Relaxed structures: P63/mmc Re(10-10) on R-3c GaBO3(10-14)

5 cells of Re(10-10) on 2 of GaBO3(10-14), with [0001] along [1-210]; the film is strained by +2.9% and +2.8% in the plane and −1.5% along its normal. The learned potential PET-MAD placed the film on the substrate, for up to three pairs of terminations. DFT then relaxed up to 6 Å on each side of the interface, with the rest of the substrate held and the rest of the film rigid, and the same atoms of each slab alone.

The interface (B28Ga28O84Re50), relaxed in r2SCAN+rVV10:
190
Lattice="4.5717 0 0 0 14.1554 0 0 0 43.2" pbc="T T F"
O 3.081 0.803 7.107
O 1.488 4.344 7.107
O 3.081 7.881 7.107
O 1.488 11.421 7.107
O 0.962 1.718 7.774
B 2.36 1.702 7.8
B 2.212 5.242 7.799
O 3.609 5.258 7.772
O 0.962 8.796 7.774
B 2.36 8.78 7.8
B 2.212 12.319 7.799
O 3.609 12.336 7.772
Ga 0.082 3.519 8.011
Ga 4.489 7.059 8.012
Ga 0.082 10.597 8.011
Ga 4.489 14.136 8.012
O 3.015 2.639 8.643
O 1.558 6.179 8.643
O 3.015 9.717 8.643
O 1.558 13.256 8.643
O 3.868 0.252 9.816
O 0.704 3.792 9.815
O 3.868 7.33 9.816
O 0.704 10.869 9.815
O 1.369 1.162 10.526
Ga 2.308 2.919 10.527
O 3.201 4.701 10.526
Ga 2.261 6.457 10.526
O 1.369 8.24 10.526
Ga 2.308 9.996 10.527
O 3.201 11.779 10.526
Ga 2.261 13.534 10.526
B 4.568 1.159 10.577
B 0.002 4.697 10.575
B 4.568 8.236 10.577
B 0.002 11.775 10.575
O 3.88 2.055 11.354
O 0.689 5.594 11.352
O 3.88 9.132 11.354
O 0.689 12.672 11.352
O 1.597 3.223 12.396
O 2.975 6.762 12.396
O 1.597 10.3 12.396
O 2.975 13.839 12.396
O 0.908 0.574 13.191
B 2.286 0.574 13.191
Ga 0 2.343 13.191
B 2.286 4.113 13.191
O 3.664 4.113 13.191
Ga 0 5.882 13.191
O 0.908 7.651 13.191
B 2.286 7.651 13.191
Ga 0 9.421 13.191
B 2.286 11.19 13.191
O 3.664 11.19 13.191
Ga 0 12.96 13.191
O 2.975 1.464 13.985
O 1.597 5.003 13.985
O 2.975 8.541 13.985
O 1.597 12.08 13.985
O 0.689 2.637 15.033
O 3.883 6.176 15.033
O 0.689 9.715 15.033
O 3.883 13.254 15.033
Ga 2.286 1.757 15.828
B 0 3.527 15.828
O 3.194 3.527 15.828
Ga 2.286 5.296 15.828
B 0 7.066 15.828
O 1.378 7.066 15.828
Ga 2.286 8.835 15.828
B 0 10.604 15.828
O 3.194 10.604 15.828
Ga 2.286 12.374 15.828
B 0 14.143 15.828
O 1.378 14.143 15.828
O 3.883 0.878 16.622
O 0.689 4.417 16.622
O 3.883 7.956 16.622
O 0.689 11.495 16.622
O 1.597 2.051 17.67
O 2.975 5.59 17.67
O 1.597 9.129 17.67
O 2.975 12.668 17.67
Ga 0 1.172 18.465
B 2.286 2.941 18.465
O 3.664 2.941 18.465
Ga 0 4.71 18.465
O 0.908 6.48 18.465
B 2.286 6.48 18.465
Ga 0 8.249 18.465
B 2.286 10.019 18.465
O 3.664 10.019 18.465
Ga 0 11.788 18.465
O 0.908 13.558 18.465
B 2.286 13.558 18.465
O 2.975 0.292 19.26
O 1.597 3.831 19.26
O 2.975 7.37 19.26
O 1.597 10.909 19.26
O 0.694 1.469 20.281
O 3.881 5.005 20.317
O 0.687 8.552 20.335
O 3.88 12.072 20.302
Ga 2.307 0.579 21.027
B 0.005 2.365 21.073
O 3.201 2.358 21.075
Ga 2.28 4.132 21.097
B 4.551 5.89 21.145
Ga 2.288 7.67 21.133
B 4.57 9.45 21.127
O 3.191 9.463 21.079
Ga 2.272 11.184 21.134
B 0.016 12.948 21.08
O 1.391 12.945 21.111
O 1.361 5.877 21.166
O 3.913 13.866 21.849
O 0.684 3.236 21.887
O 3.859 6.757 21.946
O 0.669 10.354 21.937
O 1.687 0.838 22.82
O 1.521 7.954 22.931
O 2.956 4.353 22.958
O 2.951 11.553 23.03
Ga 0.092 0.1 23.59
O 3.587 8.848 23.554
B 2.32 1.694 23.667
O 3.689 1.752 23.683
Ga 4.528 3.488 23.738
B 2.296 5.205 23.818
B 2.311 8.562 23.843
Ga 4.448 10.587 23.811
Ga 4.515 7.102 23.889
B 2.449 12.516 23.875
O 0.923 5.095 23.966
O 1.091 12.659 23.981
O 1.577 2.491 24.456
O 2.912 6.167 24.526
O 3.264 13.379 24.59
O 1.874 8.804 25.162
Re 0.533 1.879 26.184
Re 0.515 4.728 26.241
Re 0.73 10.346 26.198
Re 0.482 13.061 26.168
Re 0.737 7.451 26.308
Re 2.854 0.334 26.912
Re 2.945 6.033 26.9
Re 2.872 3.217 26.951
Re 3.021 8.873 27.016
Re 2.916 11.669 26.967
Re 0.573 0.39 28.406
Re 0.571 3.196 28.457
Re 0.574 6.013 28.529
Re 0.571 8.906 28.516
Re 0.577 11.746 28.477
Re 2.86 1.788 29.213
Re 2.863 4.601 29.221
Re 2.868 7.425 29.215
Re 2.874 10.345 29.234
Re 2.869 13.152 29.23
Re 0.585 1.791 30.806
Re 0.601 4.61 30.83
Re 0.614 7.468 30.83
Re 0.599 10.299 30.828
Re 0.598 13.14 30.809
Re 2.881 0.385 31.578
Re 2.881 3.216 31.578
Re 2.881 6.047 31.578
Re 2.881 8.878 31.578
Re 2.881 11.709 31.578
Re 0.592 0.384 33.17
Re 0.592 3.216 33.17
Re 0.592 6.047 33.17
Re 0.592 8.878 33.17
Re 0.592 11.709 33.17
Re 2.882 1.8 33.947
Re 2.882 4.631 33.947
Re 2.882 7.462 33.947
Re 2.882 10.293 33.947
Re 2.882 13.124 33.947
Re 0.596 1.804 35.516
Re 0.596 4.635 35.516
Re 0.596 7.466 35.516
Re 0.596 10.297 35.516
Re 0.596 13.128 35.516
Re 2.875 0.378 36.097
Re 2.875 3.208 36.097
Re 2.875 6.04 36.097
Re 2.875 8.871 36.097
Re 2.875 11.702 36.097

The strained slab of P63/mmc Re(10-10) alone (Re50), relaxed in r2SCAN+rVV10:
50
Lattice="4.5717 0 0 0 14.1554 0 0 0 23.04" pbc="T T F"
Re 0.543 1.872 6.634
Re 0.543 4.703 6.634
Re 0.543 7.534 6.634
Re 0.543 10.365 6.634
Re 0.543 13.196 6.634
Re 2.829 0.46 7.21
Re 2.829 3.291 7.21
Re 2.829 6.122 7.21
Re 2.829 8.953 7.21
Re 2.829 11.784 7.21
Re 0.542 0.462 8.815
Re 0.542 3.293 8.815
Re 0.542 6.124 8.815
Re 0.542 8.955 8.815
Re 0.542 11.786 8.815
Re 2.829 1.876 9.523
Re 2.829 4.707 9.523
Re 2.829 7.538 9.523
Re 2.829 10.37 9.523
Re 2.829 13.201 9.523
Re 0.542 1.876 11.15
Re 0.542 4.707 11.15
Re 0.542 7.538 11.15
Re 0.542 10.369 11.15
Re 0.542 13.2 11.15
Re 2.829 0.46 11.894
Re 2.829 3.291 11.894
Re 2.829 6.122 11.894
Re 2.829 8.953 11.894
Re 2.829 11.784 11.894
Re 0.54 0.46 13.486
Re 0.54 3.291 13.486
Re 0.54 6.122 13.486
Re 0.54 8.953 13.486
Re 0.54 11.784 13.486
Re 2.83 1.875 14.262
Re 2.83 4.706 14.262
Re 2.83 7.537 14.262
Re 2.83 10.368 14.262
Re 2.83 13.199 14.262
Re 0.544 1.879 15.832
Re 0.544 4.71 15.832
Re 0.544 7.541 15.832
Re 0.544 10.372 15.832
Re 0.544 13.203 15.832
Re 2.823 0.453 16.412
Re 2.823 3.284 16.412
Re 2.823 6.115 16.412
Re 2.823 8.946 16.412
Re 2.823 11.777 16.412
